Relaxed structures: amorphous SiO2/HfO2 with an oxide layer of 50% Mo and 50% Sr

Each slab has the added oxide between SiO2 below and HfO2 above. Learned potentials melted, quenched and relaxed it. DFT then relaxed only its middle, for up to 12 steps.

A slab (Hf24Mo4O112Si24Sr4), relaxed in r2SCAN:
168
Lattice="10.5 0 0 0 10.5 0 0 0 30" pbc="T T F"
O 6.931 1.698 5.163
O 6.355 4.455 5.393
O 7.755 9.486 5.388
O 8.863 3.273 5.513
O 6.727 7.056 5.663
Si 7.271 3.165 5.808
O 9.401 7.14 5.75
Si 6.895 0.259 5.965
O 0.881 2.665 6
Si 8.002 7.991 6.049
O 5.298 10.439 5.967
O 4.234 6.1 6.078
Si 5.842 5.8 6.208
O 1.516 6.285 6.216
O 3.029 1.208 6.585
Si 10.006 3.238 6.65
O 3.01 3.944 6.608
Si 2.876 5.554 6.801
Si 10.464 6.344 6.757
Si 2.219 2.569 6.919
O 10.113 4.796 7.096
Si 4.367 0.51 7.171
O 7.133 3.147 7.42
O 7.339 0.576 7.524
O 8.03 8.326 7.634
O 6.109 5.636 7.795
O 9.803 2.257 7.968
O 5.075 1.674 8.073
O 4.183 9.731 8.133
O 10.271 7.116 8.181
Si 6.678 1.872 8.291
O 2.779 5.827 8.401
O 1.797 2.549 8.499
Si 8.895 7.682 8.839
Si 0.361 1.983 9.149
Si 6.336 6.327 9.225
O 5.609 7.76 9.184
O 0.177 0.388 9.489
O 7.953 6.546 9.5
Si 4.973 9.219 9.505
O 7.129 2.069 9.799
Si 2.331 5.627 9.944
O 6.157 10.198 10.036
O 9.311 8.661 10.062
O 0.877 5.024 10.266
O 10.389 2.702 10.491
O 5.975 5.441 10.517
O 3.476 4.705 10.626
O 2.327 7.112 10.579
Si 9.837 10.119 10.649
O 4.04 9.011 10.799
Si 6.957 0.858 10.877
O 8.468 0.316 11.191
Si 0.431 3.936 11.431
Si 4.726 5.124 11.553
Si 3.342 7.801 11.623
O 0.356 9.925 11.895
Sr 8.57 6.778 11.997
O 6.132 1.42 12.121
O 9.607 4.569 12.204
O 4.357 6.624 12.162
O 1.516 3.407 12.414
O 5.171 3.963 12.558
O 2.506 8.537 12.787
O 0.025 7.478 12.9
Si 0.897 8.76 12.95
O 7.609 3.271 13.107
Si 6.088 2.705 13.195
Si 8.813 4.198 13.645
O 7.572 8.22 13.691
Sr 1.029 1.888 14.052
O 8.225 5.627 14.217
O 0.797 9.585 14.408
O 5.663 2.201 14.619
O 9.773 3.465 14.681
O 5.489 7.092 14.884
Mo 7.398 7.49 15.246
O 2.532 3.361 15.405
O 2.693 6.624 15.526
O 9.386 7.652 15.783
Mo 10.411 9.127 15.997
Mo 4.253 6.735 16.163
O 7.066 8.841 16.235
O 1.99 0.933 16.331
O 9.391 10.435 16.341
Sr 9.657 4.936 16.624
Sr 6.233 1.349 16.742
O 4.908 5.101 16.765
O 7.276 6.124 16.788
Mo 2.441 2.513 16.896
O 7.395 3.572 17.294
O 4.309 8.034 17.33
Si 6.433 4.883 17.406
O 0.908 8.729 17.358
O 4.188 2.618 17.507
O 0.885 3.304 17.503
O 6.052 4.743 19.001
O 9.534 4.584 19.136
O 6.099 9.889 19.102
O 9.5 7.314 19.226
O 2.458 2.013 19.255
O 6.092 2.148 19.319
O 9.495 2.081 19.319
O 2.564 4.492 19.262
O 2.537 7.284 19.315
O 6.089 7.382 19.343
O 2.568 9.767 19.251
O 9.501 9.791 19.253
Hf 4.281 8.588 19.532
Hf 4.225 3.277 19.564
Hf 7.861 3.315 19.57
Hf 0.753 3.353 19.607
Hf 0.803 8.616 19.562
Hf 7.793 8.639 19.638
Hf 9.541 5.976 20.737
Hf 2.535 0.638 20.771
Hf 6.051 0.687 20.761
Hf 9.538 0.675 20.784
Hf 2.557 5.92 20.762
Hf 6.045 6.005 20.797
O 4.389 4.801 20.944
O 7.753 4.81 20.939
O 0.763 4.833 21.003
O 0.788 10.046 21.019
O 4.341 10.043 20.987
O 7.758 10.04 21.078
O 0.78 2.061 21.233
O 4.249 2.064 21.192
O 7.794 2.074 21.236
O 0.756 7.339 21.206
O 4.293 7.339 21.213
O 7.823 7.347 21.243
O 2.537 0.93 22.908
O 6.04 0.931 22.908
O 9.535 0.924 22.905
O 2.531 6.179 22.906
O 6.038 6.181 22.903
O 9.54 6.174 22.904
O 2.538 3.455 23.097
O 6.037 3.457 23.094
O 9.537 3.45 23.1
O 2.537 8.705 23.097
O 6.037 8.707 23.095
O 9.539 8.702 23.097
Hf 0.787 2.337 23.389
Hf 4.287 2.34 23.389
Hf 7.786 2.337 23.39
Hf 0.786 7.585 23.39
Hf 4.285 7.591 23.387
Hf 7.786 7.589 23.385
Hf 2.537 4.923 24.488
Hf 6.037 4.924 24.485
Hf 9.537 4.922 24.488
Hf 2.537 10.172 24.49
Hf 6.038 10.173 24.488
Hf 9.537 10.171 24.488
O 0.785 0.962 24.86
O 4.287 0.965 24.86
O 7.787 0.964 24.864
O 0.788 3.772 24.915
O 4.288 3.774 24.914
O 7.784 3.774 24.915
O 0.784 6.213 24.865
O 4.285 6.215 24.856
O 7.786 6.216 24.856
O 0.788 9.021 24.916
O 4.288 9.023 24.916
O 7.786 9.023 24.912

A slab (Hf24Mo4O112Si24Sr4), relaxed in r2SCAN:
168
Lattice="10.5 0 0 0 10.5 0 0 0 30" pbc="T T F"
O 0.493 5.216 5.197
O 2.573 7.153 5.384
O 10.473 7.84 5.639
O 10.097 2.412 5.8
Si 1.056 6.641 5.822
O 5.292 7.533 5.904
O 3.752 9.564 5.936
O 7.954 8.522 6.05
Si 0.107 3.94 6.189
Si 3.743 7.962 6.237
O 7.368 5.939 6.264
O 5.491 1.182 6.403
Si 6.806 7.455 6.52
O 10.063 10.273 6.527
Si 9.496 8.738 6.592
O 2.925 1.389 6.675
Si 4.159 0.345 6.829
O 8.011 1.134 6.936
Si 9.605 1.288 6.908
O 1.523 3.655 6.893
O 6.892 3.44 7.057
O 9.396 4.462 7.126
Si 6.64 1.864 7.334
Si 7.82 4.749 7.29
O 1.114 6.364 7.414
Si 2.595 2.684 7.566
O 3.295 7.754 7.801
O 3.906 3.559 7.885
O 6.683 7.696 8.132
O 9.544 8.254 8.153
O 10.08 1.79 8.402
O 5.128 5.672 8.353
O 4.412 10.347 8.365
Si 2.109 6.927 8.546
O 7.615 5.301 8.808
O 6.284 1.548 8.899
O 2.072 2.208 9.002
Si 4.027 4.717 9.006
Si 6.416 6.373 9.016
O 2.683 5.586 9.246
Si 0.741 1.335 9.433
Si 0.002 8.709 9.409
O 0.651 10.204 9.352
Si 5.345 0.363 9.626
O 1.312 7.785 9.601
O 6.274 9.636 10.085
O 4.52 4.16 10.433
O 6.276 7.012 10.476
O 9.581 8.231 10.623
Sr 9.394 4.594 10.757
O 4.469 0.801 10.925
O 0.378 1.833 10.909
Si 6.253 8.473 11.25
O 8.512 2.7 12.006
Si 4.225 4.195 12.047
O 7.923 5.702 12.064
Si 9.256 8.828 12.08
O 7.649 8.924 12.124
O 10.115 10.191 12.148
O 2.187 0.675 12.341
Si 0.602 0.974 12.3
O 2.878 5.044 12.317
Si 3.801 1.074 12.43
O 5.156 8.533 12.353
O 3.964 2.691 12.567
O 0.253 4.465 12.596
O 5.446 4.884 12.831
Si 6.979 5.313 13.234
Si 1.567 4.971 13.282
O 9.73 7.894 13.299
O 0.04 1.773 13.574
Mo 8.755 2.497 13.716
O 4.347 0.417 13.787
O 1.43 6.439 13.981
O 7.738 1.162 14.14
O 7.496 3.97 14.053
Sr 6.264 9.461 14.205
O 6.872 6.494 14.405
O 1.988 3.927 14.541
Mo 0.451 7.866 14.719
O 0.864 9.568 14.739
O 9.351 3.083 15.482
Sr 2.804 0.058 15.863
O 4.792 6.396 15.912
O 2.253 7.821 15.925
O 3.993 2.743 15.967
Si 6.474 6.63 15.975
O 9.939 7.5 16.006
Sr 6.385 3.195 16.06
Mo 2.467 3.52 16.241
O 6.792 8.125 16.506
O 1.339 2.146 16.618
O 2.283 5.221 16.82
O 6.996 5.423 16.899
Mo 3.567 7.322 16.963
O 4.35 8.873 17.038
O 7.677 1.451 17.168
Hf 9.462 2.349 17.267
O 10.322 0.793 18.343
O 2.745 0.217 18.443
O 2.842 3.397 18.412
O 8.238 3.516 18.504
O 0.107 6.494 18.54
O 5.273 6.868 18.545
O 2.728 7.017 18.547
O 5.493 0.067 18.632
O 0.273 3.499 18.596
Hf 6.499 8.698 18.566
O 5.695 3.402 18.65
Hf 1.553 5.222 18.911
Hf 1.669 1.75 18.958
Hf 6.877 5.273 18.995
Hf 6.866 1.553 19.067
O 7.815 7.224 19.122
O 7.913 10.02 19.225
Hf 9.591 0.058 20.135
Hf 4.271 3.473 20.149
Hf 9.558 6.897 20.106
Hf 4.038 10.454 20.112
Hf 9.462 3.516 20.238
O 3.064 5.21 20.294
Hf 4.09 7.085 20.257
O 8.355 1.767 20.412
O 8.325 5.163 20.422
O 3.059 1.798 20.453
O 5.617 8.649 20.497
O 10.366 8.736 20.544
O 3.075 8.758 20.455
O 0.406 1.719 20.647
O 5.597 5.197 20.612
O 5.561 1.746 20.662
O 0.379 5.152 20.666
O 4.427 3.474 22.302
O 9.678 3.469 22.292
O 4.426 6.97 22.302
O 9.676 6.968 22.293
O 4.427 10.47 22.3
O 9.677 10.468 22.296
O 1.708 3.466 22.496
O 6.957 3.467 22.487
O 1.707 6.969 22.497
O 6.953 6.965 22.494
O 1.707 10.467 22.499
O 6.957 10.466 22.486
Hf 0.594 1.716 22.781
Hf 5.842 1.716 22.777
Hf 0.595 5.217 22.778
Hf 5.84 5.214 22.785
Hf 0.593 8.716 22.781
Hf 5.842 8.717 22.78
Hf 3.179 3.466 23.888
Hf 8.43 3.464 23.877
Hf 3.179 6.967 23.889
Hf 8.431 6.963 23.879
Hf 3.181 10.467 23.887
Hf 8.428 10.464 23.878
O 9.726 5.214 24.249
O 2.034 1.717 24.313
O 4.477 1.72 24.254
O 7.284 1.714 24.301
O 9.725 1.719 24.252
O 2.034 5.217 24.308
O 4.476 5.218 24.264
O 7.284 5.213 24.307
O 2.035 8.717 24.312
O 4.479 8.719 24.258
O 7.285 8.718 24.302
O 9.726 8.713 24.252

A slab (Hf24Mo4O112Si24Sr4), relaxed in r2SCAN:
168
Lattice="10.5 0 0 0 10.5 0 0 0 30" pbc="T T F"
O 1.396 0.926 5.264
O 4.021 1.155 5.306
O 2.792 8.955 5.311
O 6.609 2.054 5.46
O 0.823 3.657 5.57
Si 2.76 0.124 5.724
O 9.337 1.757 5.712
O 4.731 3.863 5.835
O 4.261 6.503 5.761
Si 0.438 2.083 5.954
Si 5.057 2.26 5.992
Si 2.963 7.455 6.142
O 1.676 6.366 6.159
O 9.622 5.495 6.371
Si 7.914 2.068 6.465
Si 0.707 5.04 6.508
Si 5.08 5.308 6.559
O 6.716 5.609 6.572
Si 8.201 5.135 7.141
O 8.079 3.522 7.169
O 2.84 0.066 7.344
O 0.707 1.94 7.536
O 5.08 1.998 7.605
O 3.342 8.028 7.619
O 7.493 1.018 7.655
O 10.002 9.896 7.75
O 5.368 9.921 7.919
O 1.086 4.467 8.02
O 4.499 5.243 8.089
Si 3.788 9.513 8.112
Si 6.01 0.874 8.334
O 8.447 5.785 8.598
O 0.276 7.348 8.617
Si 0.792 3.009 8.739
Si 10.248 8.924 8.888
Si 9.502 6.699 9.4
O 9.941 3.139 9.591
Si 4.314 5.492 9.659
O 3.628 9.52 9.723
O 1.921 2.429 9.772
O 8.883 8.188 9.783
O 5.995 1.069 9.948
O 4.455 7.047 10.063
O 5.521 4.668 10.301
O 0.495 9.545 10.266
O 2.983 5.016 10.505
O 7.956 3.835 10.672
O 10.048 5.925 10.711
Si 3.782 8.314 10.77
Si 9.302 2.815 11.062
O 8.22 1.519 11.322
Si 1.641 1.869 11.275
Si 6.586 4.167 11.343
Si 6.607 1.404 11.391
O 2.345 8.159 11.476
O 2.281 0.42 11.649
O 0.058 1.713 11.551
Si 1.426 9.507 11.603
Sr 8.963 9.731 11.735
O 6.007 2.774 12.044
Si 2.655 4.615 12.032
O 4.708 8.677 12.042
O 2.308 3.042 12.221
Si 10.177 5.38 12.201
O 6.461 0.08 12.356
O 9.7 3.854 12.355
O 6.709 5.351 12.505
O 1.288 5.404 12.642
O 7.191 8.033 12.563
Si 5.971 9.114 12.851
O 0.496 9.381 12.9
O 3.819 4.911 13.148
O 9.178 6.353 13.105
Si 7.578 6.574 13.241
Hf 5.421 5.05 14.464
O 5.663 9.152 14.459
O 8.362 9.671 14.464
O 6.882 6.511 14.687
O 7.215 3.753 14.755
O 2.956 9.362 14.93
O 2.584 1.951 14.992
O 9.505 1.785 15.096
Sr 2.102 4.603 15.068
O 4.152 6.774 15.14
O 10.078 4.508 15.183
Sr 0.335 9.982 15.159
Mo 8.821 3.338 15.466
Mo 7.112 9.728 15.689
O 4.546 4.249 15.923
Mo 3.906 8.346 15.923
O 6.927 0.867 16.046
Mo 2.691 1.745 16.696
O 5.359 9.045 16.958
O 1.875 0.226 17.125
O 7.974 8.95 17.053
O 4.302 1.68 17.316
O 1.772 3.258 17.278
O 8.568 3.432 17.272
O 2.806 8.047 17.28
O 0.049 8.71 17.525
Sr 5.531 3.704 18.136
Hf 1.534 9.159 18.733
O 7.238 5.472 18.789
Hf 8.963 9.415 18.811
O 7.121 0.176 18.875
O 0.027 0.284 18.889
O 0.185 5.435 18.859
O 3.451 4.917 18.963
Hf 5.608 9.262 19.049
Hf 8.868 4.298 19.082
O 3.663 9.967 19.097
Hf 1.676 3.986 19.191
O 7.452 8.281 19.718
O 5.085 7.457 19.766
O 7.719 2.981 19.944
O 10.376 3.106 19.888
O 2.211 2.209 19.951
O 2.1 7.521 19.952
O 10.211 8.377 20.025
O 5.152 2.145 20.09
Hf 3.643 6.225 20.422
Hf 6.933 6.48 20.425
Hf 3.664 0.914 20.49
Hf 0.238 1.258 20.547
Hf 6.981 1.305 20.52
Hf 0.283 6.6 20.522
O 8.883 0.281 20.942
O 8.879 5.584 20.882
O 1.823 5.145 21.01
O 5.38 5.259 21.043
O 5.443 10.244 20.992
O 1.781 10.403 20.992
O 0.113 1.163 22.639
O 3.623 1.163 22.641
O 7.112 1.164 22.642
O 0.117 6.415 22.639
O 3.621 6.412 22.64
O 7.115 6.414 22.64
O 0.117 3.883 22.828
O 3.619 3.882 22.83
O 7.121 3.884 22.832
O 0.113 9.135 22.843
O 3.616 9.134 22.84
O 7.111 9.133 22.841
Hf 1.869 4.997 23.117
Hf 5.369 5 23.117
Hf 8.868 4.998 23.119
Hf 1.865 10.245 23.123
Hf 8.861 10.247 23.126
Hf 5.364 10.25 23.129
Hf 0.115 2.411 24.222
Hf 3.617 2.411 24.224
Hf 7.117 2.412 24.226
Hf 0.113 7.657 24.229
Hf 3.615 7.658 24.229
Hf 7.111 7.658 24.23
O 1.865 1.112 24.596
O 5.365 1.115 24.605
O 8.862 1.112 24.598
O 1.866 3.553 24.642
O 5.367 3.558 24.643
O 8.87 3.556 24.648
O 1.865 6.358 24.595
O 5.366 6.361 24.599
O 8.865 6.36 24.597
O 1.865 8.801 24.651
O 5.362 8.805 24.657
O 8.861 8.802 24.653

A slab (Hf24Mo4O112Si24Sr4), relaxed in r2SCAN:
168
Lattice="10.5 0 0 0 10.5 0 0 0 30" pbc="T T F"
O 1.267 0.123 5.235
O 0.49 7.967 5.34
O 6.557 0.323 5.43
O 2.345 2.781 5.407
O 3.813 0.568 5.547
O 9.202 10.196 5.476
O 9.549 5.747 5.728
O 5.148 8.707 5.836
Si 0.176 9.542 5.807
Si 2.338 1.19 5.865
O 1.743 5.409 5.892
O 7.135 4.186 6.053
O 4.388 4.452 6.12
Si 0.481 6.482 6.125
O 7.004 6.656 6.149
Si 5.132 10.328 6.092
Si 2.765 4.144 6.262
Si 8.097 5.47 6.429
Si 7.849 10.387 6.36
Si 6.256 7.944 6.767
Si 5.749 4.013 6.944
O 7.51 8.94 7.031
O 1.971 1.234 7.448
O 0.181 9.492 7.421
O 5.652 2.505 7.498
O 7.8 0.941 7.622
O 5.297 0.058 7.718
O 0.517 6.892 7.699
O 2.685 3.723 7.833
O 8.501 5.274 8.004
O 5.387 7.601 8.098
Si 6.307 1.23 8.269
O 5.978 4.854 8.334
Si 0.326 8.301 8.49
Si 2.272 2.344 8.578
Si 7.343 5.213 9.149
O 1.604 8.699 9.395
O 9.544 8.146 9.47
O 3.346 1.654 9.582
O 1.124 2.915 9.586
Si 5.609 7.397 9.667
O 7.041 6.641 9.834
O 6.421 1.338 9.874
O 4.41 6.528 10.287
O 7.692 4.221 10.377
O 5.816 8.807 10.444
Si 1.542 3.567 11.03
O 2.503 4.882 10.992
Si 1.723 8.879 11.007
Si 3.145 1.215 11.148
Si 9.521 7.983 11.082
O 2.526 10.237 11.311
Si 3.304 6.234 11.435
Si 6.161 1.303 11.486
O 9.732 6.421 11.478
O 2.374 7.535 11.562
O 0.235 8.892 11.641
O 0.175 3.971 11.736
O 8.174 8.482 11.736
O 4.593 1.304 11.822
O 2.208 2.34 11.858
Si 6.631 8.899 11.854
Si 7.268 4.143 11.953
O 6.848 2.596 12.209
O 6.72 10.476 12.236
Si 9.927 5.163 12.444
O 6.211 5.264 12.364
O 8.548 4.46 12.938
O 3.942 6.121 12.909
O 5.926 7.896 12.887
Si 5.502 6.365 13.376
O 0.232 5.631 13.755
O 2.731 9.426 14.288
O 5.711 6.248 14.915
O 3.886 1.337 14.976
O 3.709 3.94 14.983
Mo 0.219 5.918 15.546
Mo 3.172 10.344 15.65
Sr 8.6 2.819 15.712
O 0.317 7.659 15.744
O 0.452 2.625 16.16
O 5.94 2.739 16.195
O 1.65 5.35 16.242
Mo 4.222 2.978 16.286
O 9.332 5.158 16.297
Sr 3.878 6.547 16.361
O 4.481 9.381 16.373
O 1.465 10.391 16.537
Sr 6.936 9.928 17.064
O 8.444 1.21 17.339
O 3.268 1.633 17.38
O 8.984 8.661 17.483
Hf 0.502 8.768 17.523
O 3.973 4.398 17.565
Hf 1.036 1.746 17.672
O 2.434 8.069 17.823
O 10.47 10.392 18.835
O 10.197 2.794 18.921
Sr 8.891 4.923 18.893
O 10.496 7.183 18.901
O 4.58 6.55 19.025
O 2.165 5.751 19.082
O 4.923 10.202 19.084
O 2.134 2.844 19.187
O 7.435 3.002 19.2
O 7.489 6.862 19.194
Hf 8.713 1.429 19.331
Hf 3.606 8.594 19.405
O 7.656 10.064 19.362
O 2.403 10.261 19.404
O 4.651 3.17 19.521
Mo 3.707 4.919 19.477
Hf 8.793 8.331 19.528
Hf 3.666 1.377 19.655
Hf 0.995 6.607 20.678
Hf 0.883 3.112 20.762
Hf 6.288 3.151 20.81
O 10.425 4.909 20.767
Hf 6.285 6.652 20.782
O 5.113 8.357 20.839
Hf 6.228 10.125 20.815
Hf 0.905 10.213 20.814
O 4.978 5.035 20.913
O 10.263 1.347 20.98
O 2.427 8.174 21.025
O 10.331 8.474 20.976
O 5.09 1.313 21.086
O 7.587 1.387 21.208
O 2.499 4.749 21.168
O 7.481 4.887 21.218
O 2.35 1.406 21.278
O 7.603 8.352 21.284
O 1.238 3.108 22.885
O 6.484 3.114 22.89
O 1.229 6.612 22.889
O 6.481 6.608 22.876
O 1.231 10.103 22.891
O 6.484 10.104 22.884
O 3.762 3.106 23.084
O 9.01 3.111 23.079
O 3.755 6.608 23.077
O 9.008 6.611 23.088
O 3.759 10.106 23.079
O 9.009 10.111 23.092
Hf 2.646 1.357 23.37
Hf 7.897 1.36 23.374
Hf 2.645 4.857 23.368
Hf 7.894 4.861 23.369
Hf 2.641 8.357 23.373
Hf 7.896 8.36 23.369
Hf 5.23 3.108 24.473
Hf 10.481 3.11 24.468
Hf 5.232 6.607 24.46
Hf 10.479 6.609 24.476
Hf 5.23 10.105 24.466
Hf 10.482 10.109 24.478
O 1.275 1.359 24.841
O 6.523 1.357 24.842
O 1.274 4.861 24.841
O 6.524 4.864 24.841
O 6.523 8.354 24.837
O 4.084 1.355 24.897
O 9.335 1.366 24.902
O 4.083 4.859 24.894
O 9.332 4.858 24.898
O 1.273 8.36 24.851
O 4.083 8.357 24.893
O 9.332 8.36 24.903

A slab (Hf24Mo4O112Si24Sr4), relaxed in r2SCAN:
168
Lattice="10.5 0 0 0 10.5 0 0 0 30" pbc="T T F"
O 7.506 3.908 5.161
O 10.264 2.8 5.438
O 5.923 6.235 5.351
Si 8.931 3.667 5.947
Si 6.281 4.722 5.922
O 4.933 3.802 5.994
O 3.517 6.931 5.98
O 5.306 8.948 5.993
O 1.143 0.468 6.069
O 2.437 2.69 6.075
Si 5.055 7.336 6.216
O 4.754 1.205 6.286
O 9.44 5.187 6.257
Si 0.943 2.064 6.354
O 1.452 8.335 6.475
Si 3.985 2.627 6.623
O 1.377 5.684 6.8
Si 2.263 7.018 6.983
Si 4.836 10.209 6.951
Si 1.723 9.815 7.053
O 8.547 2.899 7.33
O 6.855 5.044 7.411
O 3.308 9.922 7.379
Si 10.419 5.594 7.478
O 5.298 7.05 7.804
O 0.447 2.175 7.923
O 3.798 2.827 8.228
O 10.167 6.987 8.255
O 5.816 10.239 8.257
Si 6.586 6.3 8.396
Si 9.658 3 8.508
O 7.691 7.498 8.461
O 1.031 9.946 8.475
O 2.628 7.058 8.563
O 10.247 4.505 8.661
Si 9.044 7.497 9.334
Si 5.78 0.161 9.796
Si 3.812 2.469 9.796
O 9.508 8.969 9.782
O 6.328 5.751 9.884
Si 0.542 9.42 9.909
O 5.21 1.675 10.013
O 9.334 2.444 9.983
Si 2.53 7.106 10.146
O 2.571 1.576 10.312
O 1.449 8.224 10.517
O 4.825 9.594 10.518
O 7.192 0.081 10.57
O 8.817 6.587 10.645
O 2.083 5.675 10.734
O 3.817 3.726 10.836
O 3.948 7.313 10.87
O 0.661 0.044 11.046
O 7.817 4.281 11.006
Si 7.363 5.997 11.198
Si 8.791 3.096 11.377
O 6.604 7.69 11.384
Si 5.12 8.257 11.398
Si 1.929 0.838 11.612
Si 2.979 4.824 11.773
Si 7.221 0.513 12.137
O 7.878 1.987 12.146
O 3.073 0.012 12.394
O 9.9 3.487 12.491
Sr 5.818 3.67 12.493
O 5.639 0.86 12.63
O 1.314 1.728 12.782
O 1.844 4.239 12.787
O 4.019 5.388 12.827
O 7.083 5.738 12.785
O 4.911 8.797 12.977
Si 4.453 10.36 13.201
Si 0.766 3.143 13.264
O 7.79 10.064 13.255
Sr 7.259 7.806 13.936
O 4.22 2.874 14.384
O 7.316 3.288 14.503
O 9.676 7.846 14.662
O 4.366 0.212 14.774
O 0.876 3.209 14.871
Sr 2.871 5.048 14.994
Sr 7.444 0.687 15.367
O 9.771 1.197 15.547
O 5.547 5.242 15.582
Mo 7.15 4.586 15.653
O 8.316 5.944 15.662
Mo 4.035 1.899 15.808
O 2.283 1.175 16.069
O 0.651 6.063 16.134
Mo 9.901 7.239 16.247
Mo 0.585 1.849 16.445
O 7.553 8.993 16.424
O 5.51 1.583 16.643
O 3.622 3.403 16.944
O 0.374 8.649 16.91
O 7.467 3.662 17.169
O 0.338 3.379 17.365
O 0.426 0.851 17.956
O 8.924 7.161 18.062
Hf 7.508 8.748 18.314
O 5.62 7.835 18.607
O 2.316 5.307 18.74
O 5.823 5.256 18.725
O 2.559 8.02 18.723
Hf 0.839 9.28 18.707
Hf 4.073 4.154 18.825
O 5.961 10.309 18.826
O 2.597 10.48 18.816
O 9.213 9.791 18.976
O 9.329 4.715 19.14
Hf 7.383 3.945 19.155
Hf 4.194 9.163 19.224
Hf 0.765 3.955 19.254
O 2.668 2.913 19.588
O 5.501 2.865 19.567
O 7.924 2.103 19.696
O 0.449 7.676 20.028
Hf 9.284 6.51 20.147
Hf 9.354 0.811 20.29
Hf 6.075 1.096 20.306
O 0.344 2.3 20.298
Hf 5.823 6.615 20.294
Hf 2.338 6.666 20.269
O 7.618 7.637 20.263
Hf 2.217 1.183 20.365
O 4.069 5.267 20.699
O 4.131 7.855 20.728
O 0.689 10.319 20.747
O 4.163 0.205 20.777
O 7.459 5.161 20.807
O 0.702 5.283 20.819
O 7.622 10.449 20.941
O 2.362 6.397 22.446
O 5.859 6.401 22.446
O 9.365 6.397 22.45
O 2.363 1.149 22.462
O 9.364 1.148 22.464
O 5.863 1.153 22.462
O 2.363 3.867 22.647
O 5.864 3.872 22.649
O 9.367 3.867 22.645
O 2.362 9.122 22.654
O 5.864 9.126 22.657
O 9.362 9.122 22.653
Hf 0.615 4.984 22.928
Hf 4.113 4.983 22.928
Hf 7.616 4.984 22.926
Hf 0.613 10.236 22.945
Hf 4.113 10.236 22.945
Hf 7.614 10.237 22.947
Hf 2.363 2.399 24.045
Hf 5.865 2.401 24.044
Hf 9.365 2.401 24.044
Hf 2.362 7.643 24.035
Hf 5.862 7.644 24.035
Hf 9.363 7.645 24.037
O 0.616 1.102 24.421
O 4.114 1.102 24.42
O 7.614 1.104 24.421
O 0.616 6.348 24.405
O 4.111 6.346 24.404
O 7.611 6.349 24.399
O 0.613 3.546 24.463
O 4.112 3.545 24.461
O 7.616 3.546 24.459
O 0.611 8.789 24.467
O 4.111 8.788 24.465
O 7.613 8.79 24.468
